Relaxed structures: Cmcm La3TaO7(001) on Pm-3m LaAlO3(110)

1 cell of La3TaO7(001) on 2 of LaAlO3(110), with [1-10] along [1-11]; the film is strained by +0.3% and −4.4% in the plane and +2.1% along its normal. The learned potential PET-MAD placed the film on the substrate, for up to three pairs of terminations. DFT then relaxed up to 6 Å on each side of the interface, with the rest of the substrate held and the rest of the film rigid, and the same atoms of each slab alone.

The interface (14 Al, 29 La, 77 O and 5 Ta atoms), relaxed in r2SCAN+rVV10:
125
Lattice="3.7748 5.3384 0 -3.7748 5.3384 0 0 0 51.2" pbc="T T F"
O -1.887 4.324 6.686
O 1.888 4.324 6.686
O 0.001 2.529 7.586
O 0.001 7.867 7.586
La 0.001 5.275 7.65
La 0.001 10.613 7.65
Al -1.886 2.825 7.76
Al 1.889 2.824 7.76
O -1.886 6.617 8.895
O 1.889 6.617 8.895
O -1.887 3.895 9.212
O 1.887 3.895 9.212
O 0 0.019 10.37
La -0.002 2.647 10.396
Al -1.887 5.342 10.37
Al 1.888 5.342 10.37
O 0 5.357 10.37
La -0.002 7.986 10.396
O -1.887 6.718 11.664
O 1.888 6.718 11.664
O -1.885 4.064 11.778
O 1.89 4.064 11.778
La 0 0 13.046
Al -1.887 2.669 13.046
O 0 2.669 13.046
Al 1.887 2.669 13.046
La 0 5.338 13.046
O 0 8.008 13.046
O -1.887 4.004 14.381
O 1.887 4.004 14.381
O -1.887 6.673 14.381
O 1.887 6.673 14.381
O 0 0 15.715
La 0 2.669 15.715
Al -1.887 5.338 15.715
O 0 5.338 15.715
Al 1.887 5.338 15.715
La 0 8.008 15.715
O -1.887 4.004 17.05
O 1.887 4.004 17.05
O -1.887 6.673 17.05
O 1.887 6.673 17.05
La 0 0 18.384
Al -1.887 2.669 18.384
O 0 2.669 18.384
Al 1.887 2.669 18.384
La 0 5.338 18.384
O 0 8.008 18.384
O 1.876 4.081 19.629
O -1.875 4.062 19.662
O -1.881 6.739 19.801
O 1.882 6.738 19.805
O 0 0.012 21.018
La 0.001 2.654 21.012
La -0.002 8.007 21.002
Al -1.892 5.326 21.095
Al 1.892 5.321 21.087
O -0.001 5.374 21.076
O 1.88 3.816 22.139
O -1.881 3.861 22.241
O -1.925 6.504 22.628
O 1.927 6.476 22.659
Al -1.909 2.707 23.582
Al 1.913 2.782 23.561
O -0.018 7.816 23.719
O 0.025 2.582 23.785
La -0.04 5.306 23.947
La -3.72 5.41 24.053
O 1.93 4.205 24.716
O -1.935 3.952 24.851
O -2.99 5.893 26.325
O -0.253 5.302 26.449
Ta -2.02 4.2 26.832
La 1.449 3.652 26.954
O 0.136 8.56 27.051
O -0.823 2.767 27.266
La -0.039 6.662 28.639
O 1.766 5.192 28.685
La -0.056 1.085 28.784
O -2.018 4.742 28.774
O -1.993 7.779 28.951
O -0.619 2.694 30.528
Ta -1.965 4.111 30.726
O -0.39 5.351 30.685
O 0.414 8.09 30.685
La 1.75 3.992 30.788
O -3.414 5.397 31.033
La -0.421 1.627 32.747
O 1.636 2.668 32.748
O -1.533 4.057 32.747
O 1.631 5.426 32.747
La -0.418 6.475 32.747
O -3.399 5.393 34.487
O 0.405 8.035 34.481
Ta -1.968 4.053 34.723
La 1.806 4.05 34.727
O -0.535 2.715 34.966
O -0.57 5.411 34.971
La 0.265 1.135 36.705
O -2.399 4.05 36.705
O 1.978 5.432 36.704
La 0.261 6.969 36.705
O -1.79 8.013 36.705
O -0.535 2.712 38.443
O -0.57 5.411 38.435
Ta -1.967 4.051 38.681
La 1.808 4.051 38.683
O -3.399 5.391 38.924
O 0.408 8.033 38.93
La -0.438 1.624 40.633
O -1.512 4.056 40.644
La -0.436 6.481 40.637
O 1.624 2.681 40.66
O 1.622 5.422 40.663
O -3.304 5.439 42.361
O 0.467 8.008 42.363
La 1.659 4.049 42.687
Ta -1.924 4.053 42.669
O -0.493 2.7 42.884
O -0.49 5.403 42.884
La 0.26 0.975 44.497
O -2.451 4.056 44.538
O 1.929 5.621 44.518
La 0.26 7.125 44.496
O -1.845 7.821 44.518

The strained slab of Cmcm La3TaO7(001) alone (15 La, 35 O and 5 Ta atoms), relaxed in r2SCAN+rVV10:
55
Lattice="3.7748 5.3384 0 -3.7748 5.3384 0 0 0 32" pbc="T T F"
O -0.243 4.381 6.522
O 0.438 8.845 7.274
La 1.692 3.668 7.689
Ta -1.635 4.166 7.751
O -1.661 6.023 8.2
O -0.504 2.821 8.507
O 1.89 5.375 9.262
La 0.27 7.026 9.63
La 0.281 1.038 9.796
O -2.448 4.013 9.776
O -1.762 8.049 9.864
O -0.524 5.376 11.381
O -0.452 2.698 11.498
Ta -1.955 4.003 11.67
La 1.675 4.069 11.689
O 0.573 7.864 11.907
O -3.417 5.309 11.967
La -0.42 1.623 13.676
O 1.637 2.663 13.676
O -1.531 4.052 13.676
O 1.632 5.422 13.676
La -0.416 6.471 13.675
O -3.397 5.389 15.416
O 0.407 8.03 15.41
Ta -1.966 4.048 15.651
La 1.808 4.046 15.656
O -0.533 2.71 15.895
O -0.568 5.406 15.9
La 0.267 1.131 17.633
O -2.398 4.046 17.633
O 1.979 5.428 17.633
La 0.263 6.964 17.634
O -1.788 8.009 17.634
O -0.533 2.708 19.372
O -0.568 5.407 19.364
Ta -1.966 4.047 19.609
La 1.81 4.047 19.611
O -3.397 5.386 19.852
O 0.41 8.029 19.858
La -0.436 1.62 21.561
O 1.626 2.676 21.589
O -1.51 4.052 21.573
O 1.624 5.418 21.592
La -0.435 6.476 21.565
O -3.303 5.435 23.289
O 0.469 8.004 23.291
Ta -1.922 4.049 23.597
La 1.661 4.044 23.615
O -0.491 2.696 23.812
O -0.488 5.398 23.812
La 0.262 0.971 25.426
O 1.93 5.616 25.446
La 0.262 7.12 25.425
O -1.843 7.816 25.447
O -2.45 4.051 25.467

The interface (14 Al, 29 La, 77 O and 5 Ta atoms), relaxed in r2SCAN+rVV10:
125
Lattice="3.7748 5.3384 0 -3.7748 5.3384 0 0 0 51.2" pbc="T T F"
O -1.887 4.324 6.569
O 1.888 4.324 6.569
O 0.001 2.529 7.47
La 0.001 5.275 7.534
O 0.001 7.867 7.47
La 0.001 10.613 7.534
Al -1.886 2.825 7.643
Al 1.889 2.824 7.643
O -1.886 6.617 8.778
O 1.889 6.617 8.778
O -1.887 3.895 9.095
O 1.887 3.895 9.095
O 0 0.019 10.254
La -0.002 2.647 10.279
Al -1.887 5.342 10.253
Al 1.888 5.342 10.253
O 0 5.357 10.254
La -0.002 7.986 10.279
O -1.887 6.718 11.547
O 1.888 6.718 11.547
O -1.885 4.064 11.662
O 1.89 4.064 11.662
La 0 0 12.93
Al -1.887 2.669 12.93
O 0 2.669 12.93
Al 1.887 2.669 12.93
La 0 5.338 12.93
O 0 8.008 12.93
O -1.887 4.004 14.264
O 1.887 4.004 14.264
O -1.887 6.673 14.264
O 1.887 6.673 14.264
O 0 0 15.599
La 0 2.669 15.599
Al -1.887 5.338 15.599
O 0 5.338 15.599
Al 1.887 5.338 15.599
La 0 8.008 15.599
O -1.887 4.004 16.933
O 1.887 4.004 16.933
O -1.887 6.673 16.933
O 1.887 6.673 16.933
La 0 0 18.268
Al -1.887 2.669 18.268
O 0 2.669 18.268
Al 1.887 2.669 18.268
La 0 5.338 18.268
O 0 8.008 18.268
O -1.883 4.072 19.527
O 1.886 4.06 19.549
O -1.857 6.737 19.683
O 1.855 6.736 19.676
O 0 0.052 20.849
La -0.004 2.618 20.922
La -0.004 8.03 20.864
Al -1.91 5.332 20.98
O 0.001 5.325 20.978
Al 1.914 5.335 20.976
O -1.919 3.848 22.069
O 1.901 3.881 22.132
O -1.82 6.557 22.503
O 1.835 6.57 22.461
Al -1.895 2.771 23.457
Al 1.887 2.769 23.494
O -0.01 2.534 23.627
La 0.056 5.297 23.587
O 0.015 7.803 23.977
O -1.76 4.16 24.645
La -3.716 5.356 24.619
O 1.839 4.07 24.817
O 0.372 1.544 26.422
O -0.201 5.719 26.701
La -1.256 7.956 26.703
La -1.14 3.351 26.785
O 0.418 9.469 26.818
O 1.554 4.174 28.33
O 1.808 6.941 28.396
La -3.491 5.63 28.645
Ta 0.305 5.679 28.579
O -1.163 4.342 28.921
O -1.1 7.024 28.924
O 0.109 1.684 30.616
La 1.806 3.238 30.628
O 0.749 5.654 30.619
La 1.82 8.064 30.626
O 0.1 9.611 30.589
O -1.119 4.294 32.346
O -1.148 6.991 32.352
La -3.493 5.648 32.592
Ta 0.283 5.651 32.587
O 1.716 4.313 32.831
O 1.681 7.009 32.836
O 0.454 1.692 34.569
La -1.263 3.229 34.57
O -0.148 5.648 34.57
La -1.259 8.072 34.569
O 0.461 9.611 34.57
O 1.716 4.311 36.308
O 1.681 7.009 36.3
La -3.491 5.649 36.547
Ta 0.284 5.65 36.545
O -1.116 4.293 36.794
O -1.148 6.989 36.788
O 0.107 1.686 38.526
La 1.829 3.225 38.526
O 0.718 5.655 38.526
La 1.833 8.073 38.525
O 0.112 9.604 38.526
O -1.168 4.303 40.276
O -1.169 6.995 40.277
Ta 0.255 5.651 40.447
La -3.508 5.647 40.516
O 1.678 4.308 40.733
O 1.68 6.987 40.732
O -0.137 5.652 42.43
O 0.394 1.648 42.559
La -1.362 3.184 42.601
La -1.361 8.113 42.606
O 0.399 9.651 42.562
O 1.872 4.381 44.276
Ta 0.303 5.647 44.263
O 1.855 6.924 44.279
La 0.061 0.317 44.416
O -0.927 4.281 44.679
O -0.969 6.977 44.679

The strained slab of Cmcm La3TaO7(001) alone (15 La, 35 O and 5 Ta atoms), relaxed in r2SCAN+rVV10:
55
Lattice="3.7748 5.3384 0 -3.7748 5.3384 0 0 0 32" pbc="T T F"
O 0.409 1.841 7.013
O -0.204 5.62 7.026
O 0.409 9.404 7.013
La -1.24 3.364 7.077
La -1.238 7.875 7.086
O 1.764 4.265 8.674
O 1.761 6.975 8.668
La 0.143 0.281 8.867
Ta 0.334 5.619 8.893
O -1.045 4.238 9.214
O -1.047 6.998 9.22
O 0.109 1.652 10.888
La 1.82 3.195 10.931
O 0.761 5.623 10.918
La 1.822 8.044 10.926
O 0.11 9.584 10.888
O -1.107 4.264 12.64
O -1.136 6.961 12.646
La -3.481 5.617 12.886
Ta 0.295 5.62 12.882
O 1.727 4.282 13.125
O 1.692 6.978 13.13
O 0.465 1.661 14.863
La -1.251 3.198 14.864
O -0.137 5.618 14.864
La -1.248 8.041 14.864
O 0.473 9.581 14.864
O 1.727 4.28 16.602
O 1.692 6.978 16.594
La -3.479 5.619 16.841
Ta 0.295 5.619 16.84
O -1.104 4.262 17.089
O -1.137 6.958 17.083
O 0.118 1.655 18.82
La 1.841 3.195 18.82
O 0.729 5.624 18.82
La 1.844 8.042 18.82
O 0.123 9.573 18.821
O -1.156 4.272 20.571
O -1.158 6.965 20.571
Ta 0.266 5.62 20.741
La -3.496 5.616 20.81
O 1.69 4.277 21.027
O 1.692 6.956 21.026
O -0.126 5.621 22.724
O 0.405 1.617 22.853
La -1.35 3.154 22.895
La -1.35 8.082 22.901
O 0.41 9.62 22.856
O 1.883 4.351 24.571
Ta 0.315 5.616 24.557
O 1.867 6.893 24.573
La 0.073 0.286 24.71
O -0.916 4.25 24.973
O -0.958 6.946 24.973
